Relaxed surfaces of HfZrZn2 (Fm-3m)

Miller indices refer to the conventional cell with roughly a = 6.6 Å. A slab's termination, or an adsorbate's site, needn't be the most stable one. Unless it was free, the lattice is the bulk crystal's, which may come from another functional.

A (100) slab (5 Hf, 10 Zn and 5 Zr atoms), relaxed in r2SCAN with the first 8 atoms held:
20
Lattice="4.6683 0 0 0 4.6683 0 0 0 29.8544" pbc="T T F"
Hf 0 0 12.451
Zr 2.334 2.334 12.451
Zn 2.334 0 14.102
Zn 0 2.334 14.102
Zr 0 0 15.752
Hf 2.334 2.334 15.752
Zn 2.334 0 17.403
Zn 0 2.334 17.403
Zn 2.334 0 7.462
Zn 0 2.334 7.462
Zr 0 0 9.054
Hf 2.334 2.334 9.063
Zn 2.334 0 10.773
Zn 0 2.334 10.773
Zr 2.334 2.334 19.03
Hf 0 0 19.069
Zn 2.334 0 20.746
Zn 0 2.334 20.746
Hf 2.334 2.334 22.26
Zr 0 0 22.368

A (110) slab (7 Hf, 14 Zn and 7 Zr atoms), relaxed in r2SCAN:
28
Lattice="4.6683 0 0 0 6.602 0 0 0 29.0049" pbc="T T F"
Hf 0 0 7.532
Zn 2.334 1.628 7.462
Zr 0 3.301 7.487
Zn 2.334 4.974 7.462
Zr 2.334 0 9.835
Zn 0 1.672 9.83
Hf 2.334 3.301 9.802
Zn 0 4.93 9.83
Hf 0 0 12.148
Zn 2.334 1.659 12.16
Zr 0 3.301 12.174
Zn 2.334 4.942 12.16
Zr 2.334 0 14.502
Zn 0 1.637 14.502
Hf 2.334 3.301 14.502
Zn 0 4.965 14.502
Zn 2.334 1.659 16.845
Zr 0 3.301 16.831
Zn 2.334 4.942 16.845
Hf 0 0 16.857
Zr 2.334 0 19.17
Zn 0 1.672 19.175
Hf 2.334 3.301 19.202
Zn 0 4.93 19.175
Hf 0 0 21.473
Zn 2.334 1.628 21.543
Zr 0 3.301 21.518
Zn 2.334 4.974 21.543

A (111) slab (8 Hf, 16 Zn and 8 Zr atoms), relaxed in r2SCAN with the first 14 atoms held:
32
Lattice="4.6683 0 0 0 8.0857 0 0 0 30.2466" pbc="T T F"
Hf 0 2.695 12.265
Hf 2.334 6.738 12.265
Zn 2.334 1.348 13.217
Zn 0 5.39 13.217
Zr 0 0 14.17
Zr 2.334 4.043 14.17
Zn 0 2.695 15.123
Zn 2.334 6.738 15.123
Hf 2.334 1.348 16.076
Hf 0 5.39 16.076
Zn 0 0 17.029
Zn 2.334 4.043 17.029
Zr 0 2.695 17.982
Zr 2.334 6.738 17.982
Zn 0 5.377 7.725
Hf 0 0.039 8.624
Hf 2.334 3.98 8.639
Zn 2.334 6.73 9.136
Zn 0 2.69 9.235
Zr 2.334 1.307 10.333
Zr 0 5.419 10.402
Zn 0 0.019 11.365
Zn 2.334 4.024 11.359
Zn 2.334 1.336 18.885
Zn 0 5.398 18.9
Hf 0 0.031 19.907
Hf 2.334 4.016 19.862
Zn 0 2.707 21.037
Zn 2.334 6.732 20.958
Zr 2.334 1.296 21.63
Zr 0 5.452 21.637
Zn 2.334 4.041 22.536

A (211) slab (8 Hf, 16 Zn and 8 Zr atoms), relaxed in r2SCAN:
32
Lattice="4.6683 0 0 0 11.4349 0 0 0 24.4333" pbc="T T F"
Zn 0 4.847 7.587
Zn 0 10.545 7.568
Zr 0 2.004 7.821
Hf 0 7.717 7.863
Zn 2.334 6.551 8.52
Zn 2.334 0.853 8.572
Hf 2.334 3.82 8.837
Zr 2.334 9.533 8.832
Zr 0 5.702 10.234
Hf 0 11.405 10.21
Zn 0 2.916 10.381
Zn 0 8.639 10.401
Zr 2.334 1.812 11.379
Hf 2.334 7.542 11.394
Zn 2.334 4.653 11.566
Zn 2.334 10.372 11.566
Zn 0 1.063 12.867
Zn 0 6.782 12.868
Hf 0 3.893 13.039
Zr 0 9.623 13.054
Zn 2.334 2.796 14.033
Zn 2.334 8.518 14.052
Hf 2.334 0.03 14.223
Zr 2.334 5.733 14.199
Zr 0 1.902 15.602
Hf 0 7.615 15.596
Zn 0 4.884 15.914
Zn 0 10.582 15.862
Hf 2.334 3.718 16.571
Zr 2.334 9.431 16.612
Zn 2.334 6.588 16.846
Zn 2.334 0.89 16.866

A (331) slab (14 Hf, 28 Zn and 14 Zr atoms), relaxed in r2SCAN:
56
Lattice="9.3366 0 0 2.3341 10.1743 0 0 0 25.6021" pbc="T T F"
Zr 4.669 3.063 7.902
Zn 2.293 1.536 7.998
Zn 6.999 1.467 7.985
Hf 6.961 10.16 8.371
Hf 2.351 10.009 8.523
Zn 4.68 8.458 8.595
Zn 9.297 8.571 8.565
Zr 2.288 6.924 9.004
Zr 7.032 6.943 9.043
Zn 4.676 5.495 9.136
Zn 9.319 5.304 9.287
Zn 9.347 2.281 9.746
Hf 2.342 3.804 9.752
Hf 6.999 3.772 9.751
Zn 4.662 2.057 10.387
Zr 2.303 0.55 10.576
Zr 7.034 0.562 10.572
Zn 7.009 9.095 10.987
Zn 2.328 9.003 11.06
Hf 4.675 7.485 11.269
Hf 9.328 7.474 11.251
Zn 2.323 5.935 11.698
Zn 7.017 5.927 11.724
Zr 9.338 4.24 11.938
Zr 4.673 4.337 11.921
Zn 2.406 2.728 12.417
Zn 6.935 2.734 12.432
Hf 9.337 1.146 12.637
Hf 4.668 0.996 12.965
Zn 4.596 9.589 13.185
Zn 9.404 9.582 13.17
Zr 2.33 7.979 13.681
Zr 7.001 8.076 13.664
Zn 4.68 6.382 13.904
Zn 9.322 6.389 13.878
Hf 2.327 4.832 14.333
Hf 7.011 4.842 14.352
Zn 4.675 3.313 14.542
Zn 9.33 3.221 14.615
Zr 2.365 1.592 15.026
Zr 6.971 1.579 15.03
Zn 9.343 0.085 15.215
Hf 4.661 8.512 15.85
Hf 9.34 8.544 15.851
Zn 6.992 10.035 15.856
Zn 7.02 7.012 16.315
Zn 2.327 6.821 16.466
Zr 4.715 5.392 16.598
Zr 9.307 5.374 16.559
Zn 7.042 3.745 17.037
Zn 2.322 3.858 17.007
Hf 4.652 2.307 17.079
Hf 9.378 2.156 17.231
Zn 2.375 0.605 17.605
Zn 7.006 0.675 17.617
Zr 2.333 9.253 17.7

A (311) slab (14 Hf, 28 Zn and 14 Zr atoms), relaxed in r2SCAN:
56
Lattice="4.6683 0 0 0 15.4829 0 0 0 28.9339" pbc="T T F"
Zr 0 1.615 7.773
Zn 2.334 6.426 7.973
Zn 0 14.228 8.021
Hf 2.334 3.594 8.72
Hf 0 11.437 8.7
Zn 2.334 0.675 8.825
Zn 0 8.442 8.946
Zr 0 5.668 9.401
Zr 2.334 13.383 9.432
Zn 2.334 10.419 9.689
Zn 0 2.894 10.142
Hf 2.334 7.715 10.391
Hf 0 0.033 10.466
Zn 2.334 4.989 11.097
Zn 0 12.76 11.058
Zr 0 9.859 11.396
Zr 2.334 2.092 11.531
Zn 0 7.043 11.956
Zn 2.334 14.743 11.968
Hf 2.334 11.935 12.37
Hf 0 4.283 12.537
Zn 0 1.429 12.948
Zn 2.334 9.122 12.873
Zr 0 14.119 13.506
Zr 2.334 6.389 13.578
Zn 0 11.282 13.874
Zn 2.334 3.567 14.021
Hf 2.334 0.704 14.467
Hf 0 8.445 14.467
Zn 2.334 13.324 14.913
Zn 0 5.609 15.06
Zr 0 2.772 15.428
Zr 2.334 10.501 15.356
Zn 0 15.461 15.985
Zn 2.334 7.768 16.061
Hf 0 12.607 16.397
Hf 2.334 4.956 16.564
Zn 2.334 2.148 16.966
Zn 0 9.847 16.978
Zr 2.334 14.799 17.403
Zr 0 7.031 17.537
Zn 2.334 11.902 17.837
Zn 0 4.131 17.876
Hf 0 1.375 18.468
Hf 2.334 9.176 18.543
Zn 0 13.997 18.792
Zn 2.334 6.471 19.245
Zr 2.334 3.507 19.502
Zr 0 11.222 19.533
Zn 0 8.449 19.988
Zn 2.334 0.733 20.109
Hf 0 5.454 20.234
Hf 2.334 13.296 20.213
Zn 0 2.662 20.913
Zn 2.334 10.465 20.961
Zr 0 15.275 21.161

A (210) slab (14 Hf, 28 Zn and 14 Zr atoms), relaxed in r2SCAN:
56
Lattice="6.602 0 0 0 14.7624 0 0 0 25.3337" pbc="T T F"
Zn 1.703 2.33 7.537
Zn 4.898 2.33 7.537
Hf 0 0.123 8.328
Zr 3.301 0.038 8.352
Zr 0 7.288 8.483
Hf 3.301 7.376 8.46
Zn 1.753 5.084 8.677
Zn 4.849 5.084 8.677
Zn 1.565 12.598 8.898
Zn 5.037 12.598 8.898
Zr 0 3.064 9.634
Hf 3.301 2.972 9.689
Hf 0 10.389 9.707
Zr 3.301 10.47 9.653
Zn 1.62 0.788 10.497
Zn 4.982 0.788 10.497
Zn 1.665 8.182 10.499
Zn 4.937 8.182 10.499
Hf 0 5.867 11.147
Zr 3.301 5.854 11.148
Zr 0 13.258 11.202
Hf 3.301 13.285 11.176
Zn 1.64 3.666 11.934
Zn 4.962 3.666 11.934
Zn 1.67 11.059 11.947
Zn 4.932 11.059 11.947
Hf 0 1.476 12.667
Zr 3.301 1.476 12.667
Zr 0 8.857 12.667
Hf 3.301 8.857 12.667
Zn 1.67 6.656 13.386
Zn 4.932 6.656 13.386
Zn 1.64 14.048 13.399
Zn 4.962 14.048 13.399
Zr 0 4.457 14.132
Hf 3.301 4.429 14.158
Hf 0 11.848 14.187
Zr 3.301 11.861 14.186
Zn 1.62 2.165 14.836
Zn 4.982 2.165 14.836
Zn 1.665 9.533 14.834
Zn 4.937 9.533 14.834
Hf 0 7.326 15.626
Hf 3.301 14.743 15.645
Zr 3.301 7.245 15.681
Zr 0 14.651 15.7
Zn 1.565 5.117 16.435
Zn 5.037 5.117 16.435
Zn 1.753 12.631 16.657
Zn 4.849 12.631 16.657
Hf 3.301 10.339 16.874
Zr 0 10.427 16.85
Hf 0 2.829 17.005
Zr 3.301 2.914 16.981
Zn 1.703 0.623 17.796
Zn 4.898 0.623 17.796

A (310) slab (10 Hf, 20 Zn and 10 Zr atoms), relaxed in r2SCAN:
40
Lattice="6.602 0 0 0 10.4386 0 0 0 24.3947" pbc="T T F"
Zn 1.63 5.369 7.487
Zn 4.972 5.369 7.487
Zr 3.301 10.369 7.741
Hf 0 0.068 7.791
Zn 1.543 8.227 8.247
Zn 5.058 8.227 8.247
Hf 3.301 3.251 8.514
Zr 0 3.26 8.58
Hf 0 6.274 9.54
Zr 3.301 6.373 9.487
Zn 1.714 1.122 9.648
Zn 4.888 1.122 9.648
Zn 1.727 4.221 10.609
Zn 4.875 4.221 10.609
Zr 0 9.342 10.596
Hf 3.301 9.347 10.603
Hf 0 2.1 11.652
Zn 1.669 7.279 11.712
Zn 4.933 7.279 11.712
Zr 3.301 2.117 11.754
Zr 0 5.19 12.641
Zn 1.632 0.028 12.683
Zn 4.97 0.028 12.683
Hf 3.301 5.207 12.742
Zn 1.574 3.086 13.786
Zn 5.028 3.086 13.786
Hf 0 8.399 13.792
Zr 3.301 8.404 13.798
Zn 1.587 6.185 14.747
Zn 5.015 6.185 14.747
Zr 0 0.934 14.907
Hf 3.301 1.033 14.855
Zr 3.301 4.047 15.815
Hf 0 4.056 15.88
Zn 1.758 9.519 16.148
Zn 4.844 9.519 16.148
Hf 3.301 7.239 16.604
Zr 0 7.377 16.654
Zn 1.671 1.938 16.908
Zn 4.931 1.938 16.908
